Relaxed structures: P-3m1 MgO2H2(0001) on Fd-3m Si(100)

9 cells of MgO2H2(0001) on 5 of Si(100), with [1-100] along [001]; the film is strained by +0.5% and −3.3% in the plane and +0.9% along its normal. The learned potential PET-MAD placed the film on the substrate, for up to three pairs of terminations. DFT then relaxed up to 6 Å on each side of the interface, with the rest of the substrate held and the rest of the film rigid, and the same atoms of each slab alone.

The interface (82 H, 36 Mg, 72 O and 85 Si atoms), relaxed in r2SCAN+rVV10:
275
Lattice="3.8403 3.8403 0 -11.5209 7.6806 0 0 0 57.6" pbc="T T F"
H -1.918 1.659 7.275
H -5.758 5.5 7.275
H -1.917 5.5 7.275
H -9.598 9.34 7.275
H -5.758 9.34 7.275
H -1.926 3.691 8.425
H 1.915 3.691 8.425
H -9.606 7.531 8.425
H -5.766 7.531 8.425
H -1.926 7.531 8.425
Si -1.92 2.223 8.649
Si 1.92 2.223 8.649
Si -5.761 6.063 8.649
Si -1.92 6.063 8.649
Si -5.761 9.904 8.649
Si -0.001 1.895 9.94
Si -7.682 5.736 9.94
Si -3.842 5.736 9.94
Si -0.001 5.736 9.94
Si -7.682 9.576 9.94
Si -3.84 3.818 11.296
Si 0 3.818 11.296
Si -7.68 7.658 11.296
Si -3.84 7.658 11.296
Si -7.68 11.498 11.296
Si -5.761 3.842 12.652
Si -1.921 3.842 12.652
Si 1.92 3.842 12.652
Si -9.601 7.683 12.652
Si -5.761 7.683 12.652
Si -1.92 1.92 14.007
Si 1.92 1.92 14.007
Si -5.76 5.76 14.007
Si -1.92 5.76 14.007
Si -5.76 9.601 14.007
Si 0 1.92 15.365
Si -7.681 5.76 15.365
Si -3.84 5.76 15.365
Si 0 5.76 15.365
Si -7.681 9.601 15.365
Si 0 0 16.723
Si -3.84 3.84 16.723
Si 0 3.84 16.723
Si -7.681 7.681 16.723
Si -3.84 7.681 16.723
Si -5.76 3.84 18.08
Si -1.92 3.84 18.08
Si 1.92 3.84 18.08
Si -9.601 7.681 18.08
Si -5.76 7.681 18.08
Si -1.92 1.92 19.438
Si 1.92 1.92 19.438
Si -5.76 5.76 19.438
Si -1.92 5.76 19.438
Si -5.76 9.601 19.438
Si 0 1.92 20.796
Si -7.681 5.76 20.796
Si -3.84 5.76 20.796
Si 0 5.76 20.796
Si -7.681 9.601 20.796
Si 0 0 22.154
Si -3.84 3.84 22.154
Si 0 3.84 22.154
Si -7.681 7.681 22.154
Si -3.84 7.681 22.154
Si -5.76 3.84 23.511
Si -1.92 3.84 23.511
Si 1.92 3.84 23.511
Si -9.601 7.681 23.511
Si -5.76 7.681 23.511
Si -1.92 1.92 24.869
Si 1.92 1.92 24.869
Si -5.76 5.76 24.869
Si -1.92 5.76 24.869
Si -5.76 9.601 24.869
Si -0.003 1.879 26.204
Si -3.837 5.759 26.167
Si -7.684 9.651 26.221
Si -7.672 5.754 26.284
Si -0.008 5.769 26.283
Si -0.035 3.758 27.57
Si -3.848 3.927 27.61
Si -3.809 7.592 27.601
Si -7.65 7.765 27.595
Si -0.015 0.011 27.658
Si 1.843 3.714 29
Si -5.751 3.854 29.01
Si -1.908 3.897 28.987
Si -5.74 7.661 28.978
Si -9.598 7.811 29.04
Si -8.623 5.814 29.748
Si -2.835 1.906 29.787
Si -6.388 5.782 30.225
Si -1.24 5.781 30.214
Si -8.719 9.624 30.226
H -3.694 2.531 32.439
H -0.686 3.548 32.39
H 2.506 4.327 32.366
H -2.643 5.592 32.446
H -7.661 6.86 32.427
H -4.815 7.54 32.422
H -9.998 8.637 32.411
H -7.114 9.817 32.403
H -5.752 4.758 32.454
O -0.616 3.437 33.338
O 2.418 4.282 33.318
O -9.969 8.936 33.319
O -3.591 2.556 33.39
O -5.726 4.696 33.41
O -2.722 5.556 33.401
O -7.826 6.847 33.37
O -4.858 7.653 33.371
O -6.999 9.83 33.354
Mg 1.123 3.005 34.295
Mg -5.27 9.398 34.337
Mg -1.862 2.15 34.388
Mg -3.997 4.28 34.397
Mg -3.144 7.263 34.445
Mg -11.254 7.688 34.43
Mg -8.255 8.545 34.418
Mg -1.012 5.133 34.461
Mg -6.128 6.41 34.466
O -0.133 1.743 35.417
O 0.728 4.693 35.436
O -9.531 7.261 35.448
O -8.711 10.264 35.428
O -2.285 3.849 35.474
O -7.425 5.144 35.475
O -4.409 5.986 35.496
O -1.421 6.855 35.496
O -6.536 8.149 35.463
H -0.063 1.854 36.369
H -2.423 3.814 36.424
H 0.799 4.56 36.385
H -7.599 5.148 36.419
H -4.344 5.839 36.444
H -1.393 6.972 36.449
H -9.48 7.103 36.395
H -6.458 8.254 36.415
H -8.886 10.276 36.373
H -3.569 2.461 37.045
H -0.669 3.511 37.046
H -2.589 5.616 37.048
H -4.81 7.56 37.049
H -9.93 8.842 37.049
H -7.105 9.898 37.049
H 2.535 4.376 37.052
H -5.822 4.799 37.05
H -7.713 6.934 37.05
O -3.567 2.575 38
O -0.58 3.429 38
O 2.407 4.282 38
O -5.7 4.709 38
O -2.713 5.562 38
O -7.834 6.842 38
O -4.847 7.696 38
O -9.967 8.976 38
O -6.98 9.829 38
Mg -1.85 2.157 39.05
Mg 1.137 3.011 39.05
Mg -3.984 4.291 39.05
Mg -0.997 5.144 39.05
Mg -6.117 6.424 39.05
Mg -3.13 7.278 39.05
Mg -11.237 7.704 39.05
Mg -8.251 8.558 39.05
Mg -5.264 9.411 39.05
O -0.134 1.739 40.099
O -2.267 3.872 40.099
O 0.72 4.726 40.099
O -7.388 5.152 40.099
O -4.401 6.006 40.099
O -1.414 6.859 40.099
O -9.521 7.286 40.099
O -6.534 8.139 40.099
O -8.668 10.273 40.099
H -0.147 1.724 41.063
H -2.28 3.857 41.063
H 0.707 4.711 41.063
H -7.401 5.137 41.063
H -4.414 5.991 41.063
H -1.427 6.844 41.063
H -9.534 7.271 41.063
H -6.547 8.124 41.063
H -8.681 10.258 41.063
H -3.551 2.588 41.652
H -0.564 3.442 41.652
H 2.423 4.295 41.652
H -5.684 4.722 41.652
H -2.697 5.575 41.652
H -7.818 6.855 41.652
H -4.831 7.709 41.652
H -9.951 8.989 41.652
H -6.964 9.842 41.652
O -3.567 2.575 42.616
O -0.58 3.429 42.616
O 2.407 4.282 42.616
O -5.7 4.709 42.616
O -2.713 5.562 42.616
O -7.834 6.842 42.616
O -4.847 7.696 42.616
O -9.967 8.976 42.616
O -6.98 9.829 42.616
Mg -1.85 2.157 43.666
Mg 1.137 3.011 43.666
Mg -3.984 4.291 43.666
Mg -0.997 5.144 43.666
Mg -6.117 6.424 43.666
Mg -3.13 7.278 43.666
Mg -11.237 7.704 43.666
Mg -8.251 8.558 43.666
Mg -5.264 9.411 43.666
O -0.134 1.739 44.715
O -2.267 3.872 44.715
O 0.72 4.726 44.715
O -7.388 5.152 44.715
O -4.401 6.006 44.715
O -1.414 6.859 44.715
O -9.521 7.286 44.715
O -6.534 8.139 44.715
O -8.668 10.273 44.715
H -0.147 1.724 45.679
H -2.28 3.857 45.679
H 0.707 4.711 45.679
H -7.401 5.137 45.679
H -4.414 5.991 45.679
H -1.427 6.844 45.679
H -9.534 7.271 45.679
H -6.547 8.124 45.679
H -8.681 10.258 45.679
H -3.546 2.596 46.31
H -0.559 3.449 46.31
H 2.427 4.302 46.31
H -5.68 4.729 46.31
H -2.693 5.582 46.31
H -7.813 6.863 46.31
H -4.826 7.716 46.31
H -9.947 8.996 46.31
H -6.96 9.85 46.31
O -3.561 2.578 47.268
O -0.574 3.432 47.268
O 2.413 4.285 47.268
O -5.695 4.712 47.268
O -2.708 5.565 47.268
O -7.828 6.845 47.268
O -4.841 7.699 47.268
O -9.962 8.979 47.268
O -6.975 9.832 47.268
Mg -1.844 2.162 48.325
Mg 1.143 3.016 48.325
Mg -3.978 4.296 48.325
Mg -0.991 5.149 48.325
Mg -6.111 6.429 48.325
Mg -3.124 7.283 48.325
Mg -11.231 7.71 48.325
Mg -8.245 8.563 48.325
Mg -5.258 9.416 48.325
O -0.125 1.746 49.359
O -2.259 3.88 49.359
O 0.728 4.733 49.359
O -7.379 5.16 49.359
O -4.392 6.013 49.359
O -1.405 6.867 49.359
O -9.513 7.293 49.359
O -6.526 8.147 49.359
O -8.659 10.28 49.359
H -0.14 1.72 50.313
H -2.274 3.854 50.313
H 0.713 4.707 50.313
H -7.394 5.134 50.313
H -4.407 5.987 50.313
H -1.42 6.841 50.313
H -9.527 7.267 50.313
H -6.541 8.121 50.313
H -8.674 10.254 50.313

The strained slab of P-3m1 MgO2H2(0001) alone (72 H, 36 Mg and 72 O atoms), relaxed in r2SCAN+rVV10:
180
Lattice="3.8403 3.8403 0 -11.5209 7.6806 0 0 0 32" pbc="T T F"
H -3.55 2.585 7.041
H -0.563 3.438 7.041
H 2.424 4.292 7.041
H -5.684 4.719 7.041
H -2.697 5.572 7.041
H -7.817 6.852 7.041
H -4.83 7.705 7.041
H -9.951 8.986 7.041
H -6.964 9.839 7.041
O -3.575 2.567 7.995
O -0.588 3.42 7.995
O 2.399 4.274 7.995
O -5.708 4.7 7.995
O -2.721 5.554 7.995
O -7.842 6.834 7.995
O -4.855 7.687 7.995
O -9.975 8.967 7.995
O -6.988 9.821 7.995
Mg -1.857 2.152 9.037
Mg 1.13 3.005 9.037
Mg -3.99 4.285 9.037
Mg -1.003 5.138 9.037
Mg -6.124 6.419 9.037
Mg -3.137 7.272 9.037
Mg -11.244 7.699 9.037
Mg -8.257 8.552 9.037
Mg -5.27 9.405 9.037
O -0.141 1.734 10.09
O -2.274 3.867 10.09
O 0.713 4.721 10.09
O -7.395 5.147 10.09
O -4.408 6.001 10.09
O -1.421 6.854 10.09
O -9.528 7.281 10.09
O -6.541 8.134 10.09
O -8.675 10.268 10.09
H -0.157 1.72 11.05
H -2.29 3.854 11.05
H 0.697 4.707 11.05
H -7.41 5.134 11.05
H -4.423 5.987 11.05
H -1.437 6.841 11.05
H -9.544 7.267 11.05
H -6.557 8.121 11.05
H -8.691 10.254 11.05
H -3.554 2.593 11.681
H -0.567 3.446 11.681
H 2.42 4.3 11.681
H -5.687 4.726 11.681
H -2.7 5.58 11.681
H -7.821 6.86 11.681
H -4.834 7.713 11.681
H -9.954 8.993 11.681
H -6.967 9.847 11.681
O -3.568 2.58 12.641
O -0.582 3.433 12.641
O 2.405 4.287 12.641
O -5.702 4.713 12.641
O -2.715 5.567 12.641
O -7.835 6.847 12.641
O -4.849 7.7 12.641
O -9.969 8.98 12.641
O -6.982 9.834 12.641
Mg -1.852 2.162 13.691
Mg 1.135 3.015 13.691
Mg -3.985 4.295 13.691
Mg -0.998 5.149 13.691
Mg -6.119 6.429 13.691
Mg -3.132 7.282 13.691
Mg -11.239 7.709 13.691
Mg -8.252 8.562 13.691
Mg -5.265 9.416 13.691
O -0.135 1.743 14.74
O -2.269 3.877 14.74
O 0.718 4.73 14.74
O -7.389 5.157 14.74
O -4.402 6.01 14.74
O -1.415 6.864 14.74
O -9.523 7.29 14.74
O -6.536 8.144 14.74
O -8.669 10.277 14.74
H -0.148 1.728 15.704
H -2.282 3.862 15.704
H 0.705 4.715 15.704
H -7.402 5.142 15.704
H -4.415 5.995 15.704
H -1.428 6.849 15.704
H -9.536 7.275 15.704
H -6.549 8.129 15.704
H -8.682 10.262 15.704
H -3.552 2.593 16.293
H -0.565 3.446 16.293
H 2.422 4.3 16.293
H -5.686 4.726 16.293
H -2.699 5.58 16.293
H -7.819 6.86 16.293
H -4.832 7.713 16.293
H -9.953 8.993 16.293
H -6.966 9.847 16.293
O -3.568 2.58 17.257
O -0.582 3.433 17.257
O 2.405 4.287 17.257
O -5.702 4.713 17.257
O -2.715 5.567 17.257
O -7.835 6.847 17.257
O -4.849 7.7 17.257
O -9.969 8.98 17.257
O -6.982 9.834 17.257
Mg -1.852 2.162 18.307
Mg 1.135 3.015 18.307
Mg -3.985 4.295 18.307
Mg -0.998 5.149 18.307
Mg -6.119 6.429 18.307
Mg -3.132 7.282 18.307
Mg -11.239 7.709 18.307
Mg -8.252 8.562 18.307
Mg -5.265 9.416 18.307
O -0.135 1.743 19.356
O -2.269 3.877 19.356
O 0.718 4.73 19.356
O -7.389 5.157 19.356
O -4.402 6.01 19.356
O -1.415 6.864 19.356
O -9.523 7.29 19.356
O -6.536 8.144 19.356
O -8.669 10.277 19.356
H -0.148 1.728 20.32
H -2.282 3.862 20.32
H 0.705 4.715 20.32
H -7.402 5.142 20.32
H -4.415 5.995 20.32
H -1.428 6.849 20.32
H -9.536 7.275 20.32
H -6.549 8.129 20.32
H -8.682 10.262 20.32
H -3.548 2.6 20.951
H -0.561 3.454 20.951
H 2.426 4.307 20.951
H -5.681 4.734 20.951
H -2.695 5.587 20.951
H -7.815 6.867 20.951
H -4.828 7.721 20.951
H -9.948 9.001 20.951
H -6.962 9.854 20.951
O -3.563 2.583 21.909
O -0.576 3.436 21.909
O 2.411 4.29 21.909
O -5.696 4.716 21.909
O -2.709 5.57 21.909
O -7.83 6.85 21.909
O -4.843 7.703 21.909
O -9.963 8.983 21.909
O -6.976 9.837 21.909
Mg -1.846 2.167 22.966
Mg 1.141 3.02 22.966
Mg -3.979 4.301 22.966
Mg -0.992 5.154 22.966
Mg -6.113 6.434 22.966
Mg -3.126 7.287 22.966
Mg -11.233 7.714 22.966
Mg -8.246 8.568 22.966
Mg -5.259 9.421 22.966
O -0.127 1.751 24
O -2.26 3.885 24
O 0.727 4.738 24
O -7.381 5.165 24
O -4.394 6.018 24
O -1.407 6.871 24
O -9.514 7.298 24
O -6.527 8.152 24
O -8.661 10.285 24
H -0.142 1.725 24.954
H -2.275 3.858 24.954
H 0.712 4.712 24.954
H -7.396 5.138 24.954
H -4.409 5.992 24.954
H -1.422 6.845 24.954
H -9.529 7.272 24.954
H -6.542 8.125 24.954
H -8.676 10.259 24.954
